Relaxed structures: I41/amd Sn(110) on Cmcm Y3Ge4(001)

7 cells of Sn(110) on 4 of Y3Ge4(001), with [1-10] along [310]; the film is strained by −1.8% and −4.3% in the plane and +2.6% along its normal. The learned potential PET-MAD placed the film on the substrate, for up to three pairs of terminations. DFT then relaxed up to 6 Å on each side of the interface, with the rest of the substrate held and the rest of the film rigid, and the same atoms of each slab alone.

The interface (Ge32Sn42Y24), relaxed in r2SCAN+rVV10:
98
Lattice="6.0996 5.3167 0 -4.0664 10.6334 0 0 0 40.32" pbc="T T F"
Ge 2.034 4.736 7.308
Ge 0.001 10.053 7.308
Ge 4.068 10.053 7.308
Ge 2.034 15.37 7.308
Y 0 7.071 8.409
Y 4.067 7.071 8.409
Y -2.033 12.387 8.409
Y 2.034 12.387 8.409
Ge -0.005 4.052 8.647
Ge 4.062 4.052 8.647
Ge -2.038 9.369 8.647
Ge 2.029 9.369 8.647
Ge 0.003 2.366 10.57
Ge -2.03 7.683 10.57
Ge 2.036 7.683 10.57
Ge 0.003 13 10.57
Y 2.032 4.817 10.668
Y -0.001 10.134 10.668
Y 4.065 10.134 10.668
Y 2.032 15.45 10.668
Ge 0 4.041 12.621
Ge 4.066 4.041 12.621
Ge -2.033 9.358 12.621
Ge 2.033 9.358 12.621
Y 2.033 1.802 12.796
Y 0 7.119 12.796
Y 4.066 7.119 12.796
Y 2.033 12.435 12.796
Ge 0 0 14.169
Ge -2.033 5.317 14.169
Ge 2.033 5.317 14.169
Ge 0 10.633 14.169
Y 0.017 3.489 15.539
Y -2.041 8.821 15.532
Y 2.055 8.806 15.528
Y -0.012 14.131 15.538
Ge 0.018 6.575 15.695
Ge 4.099 6.581 15.722
Ge -2.037 11.892 15.729
Ge 2.014 11.894 15.684
Y -2.063 5.781 17.614
Y 0.007 0.499 17.744
Y 2.079 5.797 17.663
Ge 0.012 8.239 17.683
Y -0.003 11.12 17.717
Ge 2 13.557 17.703
Ge 2.001 2.909 17.803
Ge 4.112 8.213 17.805
Ge -0.027 6.509 19.488
Ge 2.125 11.919 19.651
Ge 3.974 6.511 19.772
Y -2 8.774 19.839
Y 1.999 8.796 19.837
Ge -2.065 11.898 19.767
Y 0.027 14.094 19.963
Y -0.008 3.542 20.078
Sn 0.077 10.913 21.203
Sn -0.005 0.192 21.385
Sn 3.569 10.957 21.92
Sn 0.28 6.798 22.098
Sn 2.106 4.272 22.343
Sn 3.56 7.858 22.329
Sn -1.715 8.975 22.99
Sn 0.238 13.078 23.111
Sn 0.244 2.28 23.549
Sn 2.683 6.029 24.582
Sn 2.694 12.514 24.622
Sn -1.333 4.676 24.737
Sn 0.876 8.632 24.675
Sn -1.448 11.371 24.8
Sn 4.898 6.464 26.516
Sn 0.858 5.121 26.713
Sn -1.014 7.494 26.719
Sn -3.168 9.705 26.722
Sn 0.955 11.191 26.718
Sn 3.068 8.9 26.828
Sn 2.869 2.909 26.867
Sn -0.233 3.327 28.839
Sn 3.833 4.846 28.839
Sn 1.8 7.124 28.839
Sn -0.233 9.403 28.839
Sn 3.833 10.922 28.839
Sn -2.267 11.682 28.839
Sn 1.8 13.201 28.839
Sn 1.81 4.075 31.011
Sn 5.877 5.594 31.011
Sn -0.223 6.353 31.011
Sn 3.844 7.872 31.011
Sn -2.256 8.632 31.011
Sn 1.81 10.151 31.011
Sn -0.223 12.429 31.011
Sn 0.796 2.178 33.073
Sn -1.238 4.457 33.073
Sn 2.829 5.976 33.073
Sn 0.796 8.254 33.073
Sn -1.238 10.533 33.073
Sn 2.829 12.052 33.073
Sn 0.796 14.33 33.073

The strained slab of I41/amd Sn(110) alone (Sn42), relaxed in r2SCAN+rVV10:
42
Lattice="6.0996 5.3167 0 -4.0664 10.6334 0 0 0 24" pbc="T T F"
Sn 2.318 3.946 6.723
Sn 0.284 6.226 6.721
Sn 4.347 7.741 6.723
Sn -1.754 8.501 6.724
Sn 2.318 10.023 6.721
Sn -3.782 10.782 6.72
Sn 0.283 12.299 6.725
Sn 0.76 2.424 8.72
Sn -1.272 4.703 8.72
Sn 2.794 6.221 8.724
Sn 0.761 8.501 8.72
Sn -1.274 10.777 8.722
Sn 2.793 12.297 8.724
Sn 0.762 14.578 8.721
Sn 3.124 2.779 10.982
Sn 1.09 5.057 10.983
Sn 5.158 6.577 10.982
Sn -0.941 7.336 10.982
Sn 3.124 8.855 10.981
Sn -2.975 9.614 10.983
Sn 1.09 11.133 10.983
Sn -0.276 3.404 13.037
Sn 3.79 4.923 13.037
Sn 1.757 7.202 13.037
Sn -0.276 9.48 13.037
Sn 3.79 10.999 13.037
Sn -2.309 11.759 13.037
Sn 1.757 13.278 13.037
Sn 1.768 4.152 15.209
Sn 5.834 5.671 15.209
Sn -0.266 6.43 15.209
Sn 3.801 7.949 15.209
Sn -2.299 8.709 15.209
Sn 1.768 10.228 15.209
Sn -0.266 12.507 15.209
Sn 0.753 2.255 17.27
Sn -1.281 4.534 17.27
Sn 2.786 6.053 17.27
Sn 0.753 8.332 17.27
Sn -1.281 10.61 17.27
Sn 2.786 12.129 17.27
Sn 0.753 14.408 17.27

The interface (Ge32Sn42Y24), relaxed in r2SCAN+rVV10:
98
Lattice="6.0996 5.3167 0 -4.0664 10.6334 0 0 0 38.4" pbc="T T F"
Ge 0.001 2.484 6.603
Ge -2.032 7.801 6.603
Ge 2.034 7.801 6.603
Ge 0.001 13.118 6.603
Y 2.034 4.714 6.669
Y 0 10.031 6.669
Y 4.067 10.031 6.669
Y 2.034 15.347 6.669
Ge -0.002 3.986 8.656
Ge 4.065 3.986 8.656
Ge -2.035 9.303 8.656
Ge 2.032 9.303 8.656
Y 0 7.059 8.825
Y 4.067 7.059 8.825
Y -2.033 12.376 8.825
Y 2.034 12.376 8.825
Ge 2.033 5.274 10.176
Ge 0 10.59 10.176
Ge 4.066 10.59 10.176
Ge 2.033 15.907 10.176
Y 0 3.515 11.588
Y -2.033 8.831 11.588
Y 2.033 8.832 11.588
Y 0 14.148 11.588
Ge 0 6.592 11.763
Ge 4.066 6.592 11.763
Ge -2.033 11.909 11.763
Ge 2.033 11.909 11.763
Y 0 0.484 13.767
Ge 2.033 2.901 13.767
Y -2.033 5.801 13.767
Y 2.033 5.801 13.767
Ge 0 8.218 13.767
Ge 4.066 8.218 13.767
Y 0 11.118 13.767
Ge 2.033 13.535 13.767
Ge 4.058 6.593 15.74
Ge -2.045 11.953 15.748
Ge -0.016 6.612 15.752
Ge 2.096 11.939 15.769
Y -2.025 8.875 15.926
Y 2.04 8.853 15.921
Y 0.004 3.526 15.987
Y -0.002 14.162 15.991
Ge 0.017 10.889 16.965
Ge -0.001 0.165 17.102
Ge 1.994 5.33 17.291
Ge 4.084 10.375 17.682
Y 4.056 6.999 18.652
Y 0.015 7.069 18.668
Y -2.031 12.304 18.721
Y 2.04 12.33 18.724
Ge -2.011 9.294 18.847
Ge 2.002 9.271 18.786
Ge 0.017 3.949 18.964
Ge 4.036 3.985 18.952
Sn 0.053 10.417 20.41
Sn 2.035 15.059 20.689
Sn 2.47 8.049 21.193
Sn 0.64 5.375 21.289
Sn -1.824 7.3 21.251
Sn 2.777 3.24 21.387
Sn -0.649 1.91 21.55
Sn 2.497 10.734 22.619
Sn -0.861 9.352 23.083
Sn 3.629 5.279 23.401
Sn 1.336 13.339 23.361
Sn -2.462 11.888 23.485
Sn -0.853 4.205 23.634
Sn 1.34 7.342 23.794
Sn 1.578 4.097 25.442
Sn -2.635 8.623 25.463
Sn 1.528 10.184 25.507
Sn 5.65 5.672 25.568
Sn 3.596 7.922 25.619
Sn -0.453 12.47 25.619
Sn -0.67 6.436 25.701
Sn 0.467 2.244 27.66
Sn -1.566 4.523 27.66
Sn 2.5 6.042 27.66
Sn 0.467 8.32 27.66
Sn -1.566 10.599 27.66
Sn 2.5 12.118 27.66
Sn 0.467 14.397 27.66
Sn 2.511 2.992 29.833
Sn 0.478 5.27 29.833
Sn 4.544 6.79 29.833
Sn -1.556 7.549 29.833
Sn 2.511 9.068 29.833
Sn -3.589 9.828 29.833
Sn 0.478 11.347 29.833
Sn -0.537 3.374 31.894
Sn 3.529 4.893 31.894
Sn 1.496 7.172 31.894
Sn -0.537 9.45 31.894
Sn 3.529 10.969 31.894
Sn -2.57 11.729 31.894
Sn 1.496 13.248 31.894

The interface (Ge32Sn42Y24), relaxed in r2SCAN+rVV10:
98
Lattice="6.0996 5.3167 0 -4.0664 10.6334 0 0 0 38.4" pbc="T T F"
Y 2.035 1.813 6.676
Ge -0.003 3.953 6.682
Ge 4.063 3.953 6.682
Y 0.002 7.129 6.676
Y 4.068 7.129 6.676
Ge -2.036 9.269 6.682
Ge 2.03 9.269 6.682
Y 2.035 12.446 6.676
Ge 0.002 2.357 8.707
Y 2.033 4.748 8.736
Ge -2.031 7.674 8.707
Ge 2.035 7.674 8.707
Y 0 10.065 8.736
Y 4.067 10.065 8.736
Ge 0.002 12.99 8.707
Y 2.033 15.382 8.736
Ge -0.001 4.021 10.765
Ge 4.066 4.021 10.765
Ge -2.034 9.338 10.765
Ge 2.032 9.338 10.765
Y 2.034 1.777 10.913
Y 0 7.093 10.913
Y 4.067 7.093 10.913
Y 2.034 12.41 10.913
Ge 0 0 12.296
Ge -2.033 5.317 12.296
Ge 2.033 5.317 12.296
Ge 0 10.633 12.296
Y 0 3.515 13.669
Y -2.033 8.831 13.669
Y 2.033 8.832 13.669
Y 0 14.148 13.669
Ge 0 6.592 13.844
Ge 4.066 6.592 13.844
Ge -2.033 11.909 13.844
Ge 2.033 11.909 13.844
Y -0.017 0.492 15.832
Ge 2.069 2.928 15.849
Y -2.03 5.793 15.762
Y 2.022 5.821 15.848
Y -0.008 11.118 15.821
Ge 2.033 13.567 15.843
Ge -0.042 8.232 15.875
Ge 4.051 8.212 15.867
Ge 2.077 11.932 17.75
Ge -2.039 11.959 17.803
Ge -0.049 6.658 17.894
Ge 4.01 6.67 17.896
Y 0.022 3.507 18.018
Y -2.091 8.859 18.139
Y 1.953 8.852 18.107
Y 0.037 14.172 18.152
Ge -2.049 5.468 18.924
Ge -0.091 0.31 19.102
Ge 1.928 5.526 19.139
Ge 0.029 11.176 19.084
Sn 1.543 13.321 20.867
Sn -0.286 3.828 21.143
Sn 1.867 7.61 21.143
Sn -0.737 9.316 21.073
Sn -2.518 11.981 21.07
Sn 3.841 5.092 21.208
Sn -2.346 6.189 21.456
Sn 0.351 11.519 23.02
Sn 0.629 5.783 23.135
Sn -3.628 10.038 23.106
Sn 4.707 7.245 23.185
Sn 2.575 3.352 23.303
Sn 2.635 9.502 23.352
Sn -1.493 7.955 23.667
Sn 0.58 2.524 25.442
Sn -1.387 4.809 25.393
Sn 2.665 6.277 25.357
Sn -1.459 10.876 25.377
Sn 2.459 12.34 25.396
Sn 0.601 14.648 25.413
Sn 0.719 8.574 25.498
Sn 1.539 4.452 27.501
Sn 5.605 5.971 27.501
Sn -0.494 6.73 27.501
Sn 3.572 8.249 27.501
Sn -2.528 9.009 27.501
Sn 1.539 10.528 27.501
Sn -0.494 12.807 27.501
Sn 1.549 1.402 29.673
Sn -0.484 3.68 29.673
Sn 3.583 5.199 29.673
Sn 1.549 7.478 29.673
Sn -0.484 9.757 29.673
Sn 3.583 11.276 29.673
Sn 1.549 13.554 29.673
Sn 2.568 3.303 31.734
Sn 0.534 5.582 31.734
Sn 4.601 7.101 31.734
Sn -1.499 7.86 31.734
Sn 2.568 9.379 31.734
Sn -3.532 10.139 31.734
Sn 0.534 11.658 31.734
